Relaxed point defects in IrBiS (P213)

Each is one defect in a periodic cell, named by the atoms that it adds and removes. Nearby atoms may have rearranged, and its site needn't be the most stable one. Unless it was free, the lattice is the bulk crystal's, which may come from another functional.

One interstitial Bi atom (Bi17Ir16S16, charge +1), loosely relaxed in r2SCAN+rVV10:
49
Lattice="6.1613 -6.1613 -6.1613 6.1613 6.1613 -6.1613 6.1613 -6.1613 6.1613" pbc="T T T"
Bi 13.145 -0.894 -10.03
Bi 9.99 -2.396 -8.694
Bi 8.262 0.927 -7.097
S 13.079 -2.402 -6.898
Bi 14.543 -5.388 -6.803
S 6.878 3.783 -6.826
S 10.115 -0.761 -6.446
Ir 12.308 -0.172 -6.441
Ir 9.105 -2.931 -6.194
Ir 9.079 3.191 -5.962
Ir 15.249 -2.983 -5.942
S 16.119 -6.938 -5.378
Bi 11.529 -3.934 -5.365
Bi 5.334 -3.929 -5.327
Bi 5.364 2.196 -5.322
S 9.845 -1.383 -4.537
Bi 13.077 -7.065 -3.85
Bi 13.064 -0.87 -3.919
S 14.644 -3.845 -3.789
Bi 6.864 -0.807 -3.783
Bi 8.505 -3.9 -3.736
S 8.475 2.267 -3.744
Ir 15.49 -6.046 -3.277
Ir 9.453 -6.228 -3.189
Ir 9.268 0.152 -3.012
Ir 12.467 -3.288 -2.884
Ir 6.161 -3.217 -2.876
Ir 6.277 2.87 -2.918
S 5.459 -5.432 -2.431
S 11.595 -5.523 -2.337
S 5.358 0.694 -2.295
S 11.567 0.67 -2.315
Bi 10.021 -8.596 -2.211
Bi 3.787 -2.298 -2.23
Bi 10.141 -2.273 -1.984
Bi 8.568 -5.436 -0.755
Bi 2.257 0.742 -0.804
S 13.013 -8.571 -0.735
S 6.832 -2.402 -0.67
Ir 12.188 -6.375 -0.104
Ir 5.982 -0.214 -0.083
Ir 12.181 -0.187 -0.107
Ir 9.089 -3.013 0.269
S 9.979 -6.983 0.795
Bi 5.34 -3.984 0.803
S 3.799 -0.814 0.764
S 8.398 -3.966 2.344
Ir 9.31 -6.083 2.95
Ir 6.256 -3.336 3.253

One interstitial Bi atom (Bi17Ir16S16, charge +3), relaxed in r2SCAN+rVV10:
49
Lattice="6.1613 -6.1613 -6.1613 6.1613 6.1613 -6.1613 6.1613 -6.1613 6.1613" pbc="T T T"
Bi 13.123 -0.87 -10.062
Bi 10.084 -2.278 -8.604
S 11.57 0.694 -8.552
S 13.079 -2.382 -6.97
Bi 8.441 0.766 -7.026
S 6.993 3.767 -6.867
Ir 12.194 -0.209 -6.381
Ir 9.145 -2.873 -6.238
Ir 15.272 -2.986 -6.049
Ir 9.093 3.174 -6.008
Bi 11.56 -3.85 -5.452
S 9.955 -0.767 -5.522
Bi 8.517 -3.973 -4.027
Bi 6.856 -0.75 -3.958
Bi 13.108 -6.988 -3.911
S 14.691 -3.885 -3.896
S 8.491 2.287 -3.835
Ir 15.54 -6.035 -3.303
Ir 9.345 0.153 -3.265
Ir 9.445 -6.193 -3.195
Ir 12.569 -3.31 -3.031
Ir 6.306 2.879 -2.998
Ir 6.158 -3.221 -2.851
S 11.608 -5.488 -2.416
S 5.401 0.726 -2.375
Bi 10.065 -8.575 -2.287
Bi 3.728 -2.312 -2.32
Bi 10.669 -1.906 -2.065
S 8.21 -2.427 -2.026
Bi 2.296 0.78 -0.914
S 13.07 -8.511 -0.804
Bi 8.46 -5.468 -0.819
Bi 8.395 0.777 -0.83
S 6.437 -2.347 -0.533
Ir 12.177 -6.345 -0.231
Ir 12.195 -0.199 -0.193
Ir 5.946 -0.146 -0.15
Ir 9.048 -2.986 0.089
S 9.987 -6.952 0.678
Bi 11.537 -3.932 0.735
S 3.778 -0.765 0.716
S 9.956 -0.724 0.709
Bi 11.521 -10.07 0.758
Bi 5.237 -4.088 0.914
Bi 7.027 -7.013 2.158
S 8.562 -3.861 2.261
Ir 9.387 -6.049 2.858
Ir 6.333 -3.257 3.206
S 5.515 -5.41 3.76

One interstitial Bi atom (Bi17Ir16S16, charge +5), loosely relaxed in r2SCAN+rVV10:
49
Lattice="6.1613 -6.1613 -6.1613 6.1613 6.1613 -6.1613 6.1613 -6.1613 6.1613" pbc="T T T"
Bi 13.095 -0.808 -10.004
Bi 9.975 -2.339 -8.521
S 11.53 0.684 -8.537
Bi 8.322 0.792 -7.081
S 6.885 -2.424 -6.881
S 13.037 -2.393 -6.916
Bi 14.574 -5.297 -6.813
Ir 12.148 -0.214 -6.379
Ir 9.065 -3.019 -6.073
Ir 9.018 3.187 -5.973
S 9.98 -0.887 -5.888
Bi 11.499 -3.94 -5.412
Bi 5.353 -3.991 -5.337
Bi 13.107 -7.053 -3.959
Bi 6.358 -0.959 -3.991
Bi 13.11 -0.904 -3.971
S 8.283 2.546 -3.889
S 14.671 -3.859 -3.823
S 8.452 -3.844 -3.832
Bi 9.096 -0.491 -3.594
Ir 15.501 -6.049 -3.288
Ir 9.345 -5.964 -3.241
Ir 12.507 -3.312 -2.975
Ir 6.254 2.867 -2.954
Ir 6.212 -3.329 -2.89
Ir 10.008 1.734 -2.732
S 11.637 -5.455 -2.463
S 5.332 0.74 -2.313
Bi 10.116 -2.663 -2.171
Bi 3.791 -2.339 -2.246
Bi 10.219 -8.082 -2.02
Bi 8.342 -5.351 -0.816
Bi 2.297 0.705 -0.772
S 6.825 -2.406 -0.725
S 13.023 -2.415 -0.735
Ir 12.058 -6.366 -0.288
Ir 6 -0.211 -0.21
Ir 12.2 -0.271 -0.115
Ir 9.098 -9.086 0.226
Ir 9.024 -2.972 0.181
S 9.853 -6.864 0.725
S 3.828 -0.794 0.733
S 9.954 -0.788 0.704
Bi 5.293 -3.973 0.823
Bi 11.457 -3.928 0.779
S 8.45 -3.878 2.333
Ir 9.319 -6.056 2.929
Ir 6.33 -3.31 3.257
S 5.734 -5.52 3.965

One interstitial Bi atom (Bi17Ir16S16, charge -1), loosely relaxed in r2SCAN+rVV10:
49
Lattice="6.1613 -6.1613 -6.1613 6.1613 6.1613 -6.1613 6.1613 -6.1613 6.1613" pbc="T T T"
Ir 9.428 0.113 -9.369
Ir 12.496 -3.245 -9.053
Bi 10.089 -2.3 -8.418
S 11.621 0.664 -8.438
Bi 8.524 -5.4 -6.919
S 13.162 -2.373 -6.877
Bi 8.438 0.79 -6.94
S 6.941 3.791 -6.823
Ir 12.236 -0.202 -6.287
Ir 9.411 -3.07 -6.001
Ir 9.117 3.183 -5.966
S 7.267 -2.628 -5.801
S 16.17 -6.929 -5.391
S 10.022 -0.782 -5.42
Bi 11.74 -3.93 -5.335
Bi 5.376 2.343 -5.27
Bi 5.248 -4.1 -5.126
Bi 13.212 -7.017 -3.961
Bi 7.041 -7.035 -3.814
Bi 6.878 -0.787 -3.82
Bi 13.139 -0.825 -3.847
S 8.517 2.258 -3.783
S 14.709 -3.844 -3.744
Bi 8.582 -3.9 -3.639
Ir 3.208 0.119 -3.187
Ir 9.388 0.101 -3.208
Ir 9.504 -6.23 -3.137
Ir 12.539 -3.245 -2.884
Ir 6.167 -3.263 -2.765
S 11.634 -5.424 -2.393
S 5.405 0.755 -2.265
Bi 10.068 -8.61 -2.245
Bi 3.819 -2.269 -2.206
Bi 10.184 -2.202 -2.134
S 12.871 -7.983 -1.365
Bi 8.491 0.754 -0.793
Bi 8.519 -5.43 -0.728
S 6.897 -2.398 -0.677
Ir 12.07 -6.126 -0.139
Ir 6.088 -0.192 -0.126
Ir 12.256 -0.193 -0.077
Ir 9.182 -9.163 0.186
Ir 9.142 -2.953 0.217
S 9.99 -6.926 0.792
Bi 5.359 -3.971 0.762
S 3.873 -0.81 0.777
S 8.557 -3.849 2.385
Ir 6.273 -3.342 3.125
S 5.476 -5.46 3.842

One interstitial Bi atom (Bi17Ir16S16, charge +4, atomic moments summing to 0.9 μB), loosely relaxed in r2SCAN+rVV10:
49
Lattice="6.1613 -6.1613 -6.1613 6.1613 6.1613 -6.1613 6.1613 -6.1613 6.1613" pbc="T T T"
Bi 13.09 -0.83 -9.988
Bi 9.959 -2.328 -8.518
S 11.532 0.689 -8.532
Bi 8.33 0.804 -7.077
S 13.033 -2.389 -6.917
Bi 14.563 -5.316 -6.809
Ir 12.148 -0.205 -6.364
Ir 9.064 -3.018 -6.071
Ir 9.033 3.199 -6.007
S 9.978 -0.883 -5.886
Bi 11.503 -3.938 -5.413
Bi 5.355 -3.993 -5.342
Bi 13.111 -7.045 -3.957
Bi 6.349 -0.959 -3.995
Bi 13.101 -0.892 -3.958
S 8.272 2.52 -3.901
S 14.668 -3.856 -3.831
S 8.456 -3.848 -3.826
Bi 9.086 -0.49 -3.594
Ir 15.499 -6.045 -3.285
Ir 9.34 -5.975 -3.241
Ir 12.501 -3.311 -2.975
Ir 6.212 -3.323 -2.897
Ir 6.216 2.894 -2.936
Ir 10.005 1.688 -2.684
S 11.633 -5.457 -2.462
Bi 3.794 -2.336 -2.258
S 5.345 0.743 -2.323
Bi 10.118 -2.649 -2.173
Bi 10.204 -8.112 -2.057
Bi 8.343 -5.35 -0.814
Bi 2.308 0.706 -0.77
S 13.044 -8.582 -0.726
S 6.825 -2.412 -0.723
S 13.025 -2.411 -0.731
Ir 12.069 -6.36 -0.289
Ir 5.999 -0.211 -0.204
Ir 12.222 -0.267 -0.101
Ir 9.104 -9.102 0.206
Ir 9.035 -2.978 0.179
S 9.854 -6.873 0.711
S 3.821 -0.794 0.734
S 9.969 -0.787 0.699
Bi 5.28 -3.97 0.831
Bi 11.463 -3.926 0.788
S 8.456 -3.873 2.33
Ir 9.321 -6.056 2.924
Ir 6.337 -3.301 3.24
S 5.752 -5.499 3.983

One interstitial Ir atom (Bi16Ir17S16, charge +1), loosely relaxed in r2SCAN+rVV10:
49
Lattice="6.1613 -6.1613 -6.1613 6.1613 6.1613 -6.1613 6.1613 -6.1613 6.1613" pbc="T T T"
Bi 13.177 -0.857 -10.046
Bi 10.146 -2.21 -8.648
S 11.616 0.679 -8.486
Bi 8.45 0.85 -7.02
S 13.039 -2.338 -6.931
Ir 9.297 -2.623 -6.252
Ir 12.221 -0.125 -6.319
Ir 15.151 -2.952 -6.045
S 10.064 -0.615 -5.556
S 9.977 -6.888 -5.394
Bi 11.475 -3.846 -5.397
Ir 7.334 -3.68 -5.277
Bi 6.983 -0.927 -3.958
Bi 13.11 -6.949 -3.914
Bi 13.113 -0.796 -3.879
S 14.56 -3.765 -3.78
S 8.535 2.309 -3.845
S 8.474 -4.04 -3.416
Ir 15.557 -5.935 -3.335
Ir 9.379 0.106 -3.305
Ir 9.433 -6.114 -3.133
Ir 6.341 2.897 -2.994
Ir 12.415 -3.233 -2.946
Ir 6.261 -3.277 -2.791
S 11.605 -5.447 -2.361
S 5.456 0.702 -2.398
Bi 10.061 -8.528 -2.268
Bi 3.852 -2.257 -2.273
Bi 10.041 -2.264 -2.286
S 13.147 -8.416 -0.895
Bi 8.367 0.784 -0.905
Bi 2.316 0.743 -0.823
Bi 8.5 -5.409 -0.726
S 13.046 -2.351 -0.746
S 6.863 -2.334 -0.7
Ir 12.205 -6.309 -0.197
Ir 5.995 -0.134 -0.161
Ir 12.22 -0.202 -0.139
Ir 2.952 -2.922 0.141
Ir 9.12 -2.944 0.139
S 9.916 -0.761 0.64
S 9.998 -6.95 0.74
Bi 5.371 -3.874 0.8
Bi 11.542 -3.91 0.767
Bi 11.038 -10.357 1.022
S 8.528 -3.804 2.338
Ir 9.387 -6.011 2.92
Ir 6.323 -3.23 3.2
S 5.446 -5.429 3.807

One interstitial Ir atom (Bi16Ir17S16, charge +3), loosely relaxed in r2SCAN+rVV10:
49
Lattice="6.1613 -6.1613 -6.1613 6.1613 6.1613 -6.1613 6.1613 -6.1613 6.1613" pbc="T T T"
Bi 13.152 -0.862 -10.063
Bi 10.104 -2.218 -8.608
S 11.64 0.681 -8.484
S 6.989 -2.345 -6.966
Bi 8.453 0.811 -7.001
S 13.01 -2.322 -6.94
Ir 12.213 -0.129 -6.324
Ir 9.277 -2.699 -6.171
Ir 15.117 -2.903 -6.07
S 10.062 -0.654 -5.524
Bi 11.518 -3.858 -5.36
Ir 7.274 -3.963 -5.318
Bi 13.116 -6.942 -3.902
Bi 6.976 -0.858 -3.899
S 8.519 2.33 -3.851
S 14.542 -3.753 -3.76
S 8.579 -3.873 -3.506
Ir 15.585 -5.914 -3.332
Ir 9.385 0.147 -3.293
Ir 9.403 -6.032 -3.22
Ir 6.318 2.895 -2.978
Ir 12.487 -9.382 -2.923
Ir 12.429 -3.221 -2.91
Ir 6.322 -3.254 -2.84
S 11.598 -5.441 -2.358
S 5.46 0.711 -2.398
Bi 10.038 -8.472 -2.289
Bi 3.872 -2.276 -2.284
Bi 10.104 -2.177 -2.216
Bi 2.369 0.659 -0.898
Bi 8.364 0.812 -0.9
Bi 8.474 -5.37 -0.776
S 13.037 -2.37 -0.72
S 6.865 -2.332 -0.713
Ir 12.198 -6.391 -0.166
Ir 12.247 -0.195 -0.187
Ir 6.006 -0.146 -0.164
Ir 2.95 -2.931 0.14
Ir 9.111 -2.934 0.147
S 9.918 -0.741 0.645
S 9.966 -6.927 0.697
S 3.846 -0.768 0.729
Bi 5.377 -3.871 0.805
Bi 11.525 -3.936 0.776
Bi 10.944 -10.337 1.081
Bi 6.959 -6.956 2.267
S 8.514 -3.805 2.337
Ir 9.417 -6.026 2.863
S 5.455 -5.403 3.792

One interstitial Ir atom (Bi16Ir17S16, charge -1), loosely relaxed in r2SCAN+rVV10:
49
Lattice="6.1613 -6.1613 -6.1613 6.1613 6.1613 -6.1613 6.1613 -6.1613 6.1613" pbc="T T T"
Bi 13.095 -0.788 -10.013
Ir 12.454 -3.204 -9.066
S 11.562 0.734 -8.496
Bi 10.031 -2.287 -8.339
Bi 8.242 1.23 -7.207
Bi 8.457 -5.31 -6.918
S 13.067 -2.338 -6.875
S 6.851 3.908 -6.813
Ir 8.171 -1.128 -6.425
Ir 12.18 -0.167 -6.295
Ir 15.254 -2.935 -6.006
Ir 9.444 -3.174 -5.819
S 9.995 -6.872 -5.411
Bi 11.76 -4.016 -5.285
Bi 5.322 -3.899 -5.298
S 10.129 -0.89 -5.301
Bi 5.321 2.342 -5.288
Bi 6.974 -0.816 -3.963
Bi 13.13 -7.007 -3.88
S 8.569 -3.846 -3.754
S 14.727 -3.763 -3.813
Bi 13.123 -0.802 -3.847
S 8.497 2.302 -3.838
Ir 9.354 -6.013 -3.199
Ir 15.538 -5.986 -3.25
Ir 9.402 0.116 -3.194
Ir 12.531 -3.25 -2.852
Ir 6.307 -3.223 -2.926
S 11.533 -5.432 -2.382
S 11.59 0.717 -2.351
Bi 9.948 -8.467 -2.313
Bi 3.927 -2.19 -2.266
S 5.427 0.758 -2.323
Bi 10.055 -2.301 -2.232
S 12.59 -8.48 -0.87
Bi 8.411 -5.338 -0.782
Bi 8.476 0.79 -0.8
S 6.886 -2.384 -0.732
Ir 6.105 -0.21 -0.152
Ir 11.908 -6.202 -0.145
Ir 12.189 -0.108 -0.129
Ir 9.09 -2.918 0.179
Ir 2.97 -2.829 0.161
S 9.972 -0.735 0.735
S 9.87 -6.857 0.759
Bi 5.33 -3.909 0.754
S 8.49 -3.786 2.403
Ir 9.338 -5.976 2.967
Ir 6.201 -3.27 3.172

One interstitial Ir atom (Bi16Ir17S16, charge -3), loosely relaxed in r2SCAN+rVV10:
49
Lattice="6.1613 -6.1613 -6.1613 6.1613 6.1613 -6.1613 6.1613 -6.1613 6.1613" pbc="T T T"
Bi 10.157 -2.214 -8.677
Bi 8.475 -5.286 -6.987
Bi 8.473 0.806 -7.012
S 13.021 -2.349 -6.942
Ir 9.331 -2.788 -6.361
Ir 12.208 -0.156 -6.293
Ir 15.194 -2.901 -6.078
S 10.02 -0.722 -5.515
S 9.945 -6.88 -5.438
Bi 11.474 -3.873 -5.4
Ir 7.226 -3.415 -5.138
Bi 6.988 -6.967 -3.928
Bi 13.112 -6.958 -3.912
Bi 6.984 -0.944 -3.945
Bi 13.116 -0.809 -3.873
S 14.55 -3.767 -3.825
S 8.547 2.319 -3.841
S 8.495 -3.974 -3.429
Ir 15.502 -5.998 -3.31
Ir 9.372 0.122 -3.284
Ir 9.413 -6.103 -3.172
Ir 6.358 2.925 -3.028
Ir 12.418 -3.232 -2.941
Ir 6.288 -3.242 -2.647
S 11.609 -5.436 -2.372
S 5.437 0.737 -2.388
Bi 10.072 -8.502 -2.273
S 5.461 -5.443 -2.276
Bi 3.861 -2.262 -2.293
Bi 10.054 -2.239 -2.261
S 13.179 -8.409 -0.901
Bi 8.392 0.804 -0.883
S 13.08 -2.388 -0.759
Bi 8.48 -5.43 -0.749
S 6.868 -2.349 -0.606
Ir 12.212 -6.289 -0.199
Ir 12.223 -0.213 -0.237
Ir 6.019 -0.134 -0.15
Ir 9.118 -2.98 0.123
Ir 2.958 -2.94 0.122
S 9.935 -0.82 0.626
S 10.024 -6.964 0.71
Bi 5.358 -3.904 0.82
Bi 11.553 -3.912 0.753
Bi 11.028 -10.453 1.057
S 8.522 -3.832 2.316
Ir 9.377 -6.021 2.916
Ir 6.318 -3.228 3.201
S 5.444 -5.415 3.808

One interstitial Ir atom (Bi16Ir17S16, charge +2, atomic moments summing to 0.9 μB), loosely relaxed in r2SCAN+rVV10:
49
Lattice="6.1613 -6.1613 -6.1613 6.1613 6.1613 -6.1613 6.1613 -6.1613 6.1613" pbc="T T T"
Bi 13.179 -0.859 -10.049
Bi 10.121 -2.209 -8.643
S 11.629 0.678 -8.486
Bi 8.452 0.836 -7.012
S 13.022 -2.335 -6.932
Ir 12.215 -0.129 -6.323
Ir 9.297 -2.647 -6.221
Ir 15.132 -2.935 -6.053
S 10.06 -0.626 -5.54
S 9.995 -6.911 -5.401
Bi 11.495 -3.856 -5.378
Ir 7.311 -3.798 -5.31
Bi 13.113 -6.94 -3.913
Bi 6.975 -0.893 -3.928
S 14.549 -3.755 -3.771
S 8.524 2.318 -3.847
S 8.512 -3.995 -3.447
Ir 15.57 -5.92 -3.336
Ir 9.382 0.125 -3.3
Ir 9.432 -6.092 -3.157
Ir 6.323 2.896 -2.987
Ir 12.419 -3.226 -2.929
Ir 6.286 -3.273 -2.818
S 11.606 -5.443 -2.355
S 5.459 0.705 -2.398
Bi 10.05 -8.515 -2.273
Bi 3.86 -2.265 -2.275
Bi 10.063 -2.228 -2.261
S 13.146 -8.452 -0.87
Bi 2.348 0.705 -0.852
Bi 8.363 0.793 -0.904
Bi 8.489 -5.397 -0.74
S 6.863 -2.336 -0.708
S 13.04 -2.35 -0.731
Ir 12.206 -6.345 -0.188
Ir 12.242 -0.184 -0.15
Ir 5.997 -0.142 -0.165
Ir 2.95 -2.924 0.143
Ir 9.115 -2.938 0.141
S 9.921 -0.748 0.638
S 9.983 -6.944 0.723
Bi 5.372 -3.876 0.798
Bi 11.534 -3.921 0.767
Bi 10.996 -10.342 1.054
Bi 6.953 -6.953 2.275
S 8.519 -3.806 2.333
Ir 9.402 -6.02 2.898
Ir 6.325 -3.221 3.204
S 5.452 -5.412 3.805

One interstitial Ir atom (Bi16Ir17S16, charge +4, atomic moments summing to 0.9 μB), loosely relaxed in r2SCAN+rVV10:
49
Lattice="6.1613 -6.1613 -6.1613 6.1613 6.1613 -6.1613 6.1613 -6.1613 6.1613" pbc="T T T"
Bi 13.141 -0.865 -10.062
Bi 10.108 -2.223 -8.625
S 11.632 0.678 -8.482
S 6.996 -2.344 -6.978
Bi 8.441 0.812 -7.003
S 13.029 -2.323 -6.941
Ir 12.204 -0.143 -6.326
Ir 9.29 -2.644 -6.166
Ir 15.119 -2.903 -6.069
S 10.071 -0.622 -5.494
Bi 11.52 -3.857 -5.357
Ir 7.32 -3.956 -5.338
Bi 13.116 -6.941 -3.903
Bi 6.977 -0.86 -3.904
S 14.545 -3.753 -3.768
S 8.52 2.335 -3.85
S 8.557 -3.877 -3.484
Ir 15.583 -5.915 -3.336
Ir 9.39 0.153 -3.289
Ir 9.396 -6.022 -3.244
Ir 6.328 2.888 -2.966
Ir 12.502 -9.385 -2.917
Ir 12.433 -3.222 -2.91
Ir 6.319 -3.263 -2.844
S 11.593 -5.442 -2.36
S 5.464 0.701 -2.397
Bi 10.036 -8.469 -2.289
Bi 3.868 -2.281 -2.282
Bi 10.11 -2.173 -2.212
Bi 2.349 0.619 -0.899
Bi 8.359 0.807 -0.901
Bi 8.472 -5.369 -0.776
S 13.031 -2.374 -0.713
S 6.869 -2.329 -0.719
Ir 12.183 -6.397 -0.172
Ir 5.992 -0.157 -0.169
Ir 12.228 -0.196 -0.176
Ir 2.941 -2.928 0.143
Ir 9.109 -2.934 0.152
S 9.908 -0.738 0.646
S 9.971 -6.931 0.698
S 3.847 -0.776 0.734
Bi 5.38 -3.864 0.803
Bi 11.522 -3.939 0.783
Bi 10.967 -10.33 1.083
Bi 6.959 -6.956 2.265
S 8.512 -3.812 2.328
Ir 9.424 -6.018 2.857
S 5.45 -5.401 3.798

One interstitial Ir atom (Bi16Ir17S16, charge -2, atomic moments summing to 0.9 μB), loosely relaxed in r2SCAN+rVV10:
49
Lattice="6.1613 -6.1613 -6.1613 6.1613 6.1613 -6.1613 6.1613 -6.1613 6.1613" pbc="T T T"
Bi 10.163 -2.224 -8.683
S 11.608 0.696 -8.463
Bi 8.475 -5.285 -6.981
Bi 8.477 0.809 -7.005
S 13.033 -2.346 -6.946
Ir 9.343 -2.785 -6.361
Ir 12.197 -0.157 -6.302
Ir 15.176 -2.926 -6.064
S 10.015 -0.722 -5.508
S 9.943 -6.88 -5.435
Bi 11.482 -3.875 -5.403
Ir 7.249 -3.388 -5.132
Bi 6.996 -6.983 -3.926
Bi 13.115 -6.962 -3.915
Bi 6.979 -0.933 -3.94
Bi 13.117 -0.809 -3.88
S 14.566 -3.775 -3.81
S 8.553 2.312 -3.837
S 8.49 -3.976 -3.41
Ir 15.529 -5.981 -3.32
Ir 9.375 0.12 -3.278
Ir 9.414 -6.1 -3.166
Ir 6.365 2.915 -3.026
Ir 12.422 -3.236 -2.949
Ir 6.251 -3.255 -2.658
S 11.611 -5.445 -2.376
S 5.428 0.735 -2.384
Bi 10.068 -8.504 -2.27
Bi 3.844 -2.254 -2.28
Bi 10.055 -2.247 -2.266
S 13.191 -8.402 -0.906
Bi 8.381 0.795 -0.882
S 13.076 -2.383 -0.76
Bi 8.477 -5.423 -0.743
S 6.865 -2.348 -0.624
Ir 12.215 -6.294 -0.204
Ir 12.205 -0.207 -0.211
Ir 6.01 -0.14 -0.15
Ir 9.121 -2.966 0.127
Ir 2.953 -2.938 0.132
S 9.931 -0.8 0.635
S 10.015 -6.958 0.715
Bi 5.358 -3.903 0.816
Bi 11.553 -3.914 0.753
Bi 11.064 -10.407 1.007
S 8.519 -3.833 2.314
Ir 9.371 -6.018 2.917
Ir 6.317 -3.236 3.207
S 5.444 -5.428 3.8

One interstitial S atom (Bi16Ir16S17, charge +2), loosely relaxed in r2SCAN+rVV10:
49
Lattice="6.1613 -6.1613 -6.1613 6.1613 6.1613 -6.1613 6.1613 -6.1613 6.1613" pbc="T T T"
Bi 13.08 -1.007 -10.125
Bi 10.024 -2.293 -8.526
S 11.472 0.637 -8.472
Bi 14.577 -5.365 -6.951
Bi 8.437 -5.323 -6.965
S 13.074 -2.308 -6.939
Bi 8.423 0.782 -6.938
S 6.869 3.785 -6.851
S 6.891 -2.386 -6.824
Ir 12.175 -0.15 -6.309
Ir 9.235 -2.879 -6.1
Ir 15.227 -2.929 -6.01
Ir 9.056 3.216 -5.962
S 9.99 -0.713 -5.45
S 16.088 -6.892 -5.413
Bi 11.69 -3.868 -5.448
S 9.344 -3.695 -3.978
Bi 13.096 -6.992 -3.868
Bi 13.092 -0.795 -3.874
S 14.642 -3.828 -3.795
Bi 6.944 -0.886 -3.832
S 8.502 2.304 -3.776
S 7.589 -4.54 -3.674
Ir 9.444 -6.012 -3.183
Ir 15.497 -6.025 -3.222
Ir 9.363 0.141 -3.208
Ir 12.441 -9.404 -2.901
Ir 12.475 -3.228 -2.923
Ir 6.273 2.852 -2.92
Ir 6.087 -3.233 -2.763
S 5.409 0.68 -2.361
Bi 10.021 -8.481 -2.251
S 11.624 -5.476 -2.299
Bi 3.726 -2.232 -2.231
Bi 10.166 -2.128 -2.086
Bi 8.45 -5.369 -0.744
S 6.82 -2.351 -0.662
Ir 12.164 -0.156 -0.156
Ir 12.186 -6.362 -0.113
Ir 6.009 -0.176 -0.135
Ir 9.074 -2.951 0.179
S 3.796 -0.748 0.724
Bi 11.426 -10.056 0.814
S 9.954 -6.913 0.754
Bi 11.493 -3.955 0.814
Bi 5.33 -3.896 0.832
S 8.467 -3.831 2.353
Ir 9.328 -6.006 2.939
S 5.423 -5.416 3.821

One interstitial S atom (Bi16Ir16S17, charge +4), loosely relaxed in r2SCAN+rVV10:
49
Lattice="6.1613 -6.1613 -6.1613 6.1613 6.1613 -6.1613 6.1613 -6.1613 6.1613" pbc="T T T"
Bi 13.218 -1.13 -10.284
Bi 10.055 -2.27 -8.525
S 11.422 0.713 -8.386
Bi 14.601 -5.354 -6.96
Bi 8.429 -5.32 -6.989
S 6.897 -2.368 -6.858
S 13.076 -2.302 -6.93
Bi 8.424 0.794 -6.929
Ir 12.17 -0.146 -6.318
Ir 9.178 -2.867 -6.096
Ir 15.229 -2.918 -5.986
Ir 9.031 3.247 -5.917
S 16.084 -6.898 -5.416
Bi 11.677 -3.864 -5.435
S 9.993 -0.711 -5.443
S 9.2 -3.728 -4.036
Bi 13.105 -6.992 -3.872
Bi 13.103 -0.8 -3.88
S 14.652 -3.822 -3.801
Bi 6.947 -0.88 -3.83
S 8.518 2.283 -3.757
S 7.497 -4.681 -3.53
Ir 9.471 -6.009 -3.198
Ir 15.555 -5.987 -3.248
Ir 9.385 0.131 -3.217
Ir 12.453 -9.412 -2.889
Ir 12.472 -3.256 -2.924
Ir 6.278 2.842 -2.905
Ir 6.074 -3.205 -2.699
S 5.401 0.698 -2.371
S 11.634 -5.468 -2.31
Bi 10.035 -8.477 -2.236
Bi 3.696 -2.207 -2.21
Bi 10.13 -2.181 -2.142
Bi 8.462 -5.373 -0.723
S 12.999 -2.396 -0.718
S 6.824 -2.328 -0.626
Ir 6.017 -0.165 -0.158
Ir 12.163 -0.141 -0.192
Ir 12.191 -6.367 -0.124
Ir 9.066 -2.944 0.172
S 3.821 -0.726 0.709
Bi 11.466 -10.043 0.813
S 9.975 -6.918 0.76
Bi 11.476 -3.964 0.817
Bi 5.325 -3.892 0.853
S 8.477 -3.816 2.364
Ir 9.35 -5.986 2.927
S 5.423 -5.413 3.807

One interstitial S atom (Bi16Ir16S17, charge +1, atomic moments summing to 0.9 μB), loosely relaxed in r2SCAN+rVV10:
49
Lattice="6.1613 -6.1613 -6.1613 6.1613 6.1613 -6.1613 6.1613 -6.1613 6.1613" pbc="T T T"
Bi 13.117 -0.992 -10.117
Bi 10.024 -2.287 -8.529
S 11.469 0.655 -8.47
Bi 8.433 -5.315 -6.958
Bi 14.579 -5.37 -6.948
S 13.076 -2.299 -6.946
Bi 8.415 0.789 -6.942
S 6.862 3.788 -6.85
S 6.887 -2.386 -6.824
Ir 12.172 -0.141 -6.31
Ir 9.228 -2.856 -6.102
Ir 15.23 -2.939 -6.004
Ir 9.05 3.217 -5.961
S 9.982 -0.7 -5.452
S 16.092 -6.898 -5.413
Bi 11.686 -3.86 -5.445
S 9.369 -3.709 -3.998
Bi 13.088 -6.987 -3.863
Bi 13.092 -0.796 -3.881
S 14.643 -3.824 -3.789
Bi 6.941 -0.882 -3.837
S 8.498 2.302 -3.77
S 7.603 -4.516 -3.639
Ir 9.442 -6.112 -3.167
Ir 15.494 -6.027 -3.225
Ir 9.361 0.139 -3.204
Ir 12.446 -9.409 -2.903
Ir 12.482 -3.223 -2.917
Ir 6.266 2.862 -2.928
Ir 6.061 -3.208 -2.788
S 5.407 0.685 -2.358
S 11.624 -5.463 -2.301
Bi 10.035 -8.508 -2.236
Bi 3.719 -2.227 -2.223
Bi 10.158 -2.14 -2.107
Bi 8.452 -5.386 -0.766
S 6.827 -2.348 -0.671
Ir 12.185 -6.36 -0.113
Ir 6.009 -0.171 -0.134
Ir 12.162 -0.156 -0.15
Ir 9.077 -2.96 0.165
S 3.797 -0.752 0.721
Bi 11.427 -10.063 0.83
S 9.948 -6.915 0.764
Bi 11.494 -3.954 0.813
Bi 5.332 -3.891 0.826
S 8.472 -3.831 2.345
Ir 9.325 -6.008 2.947
S 5.426 -5.425 3.822
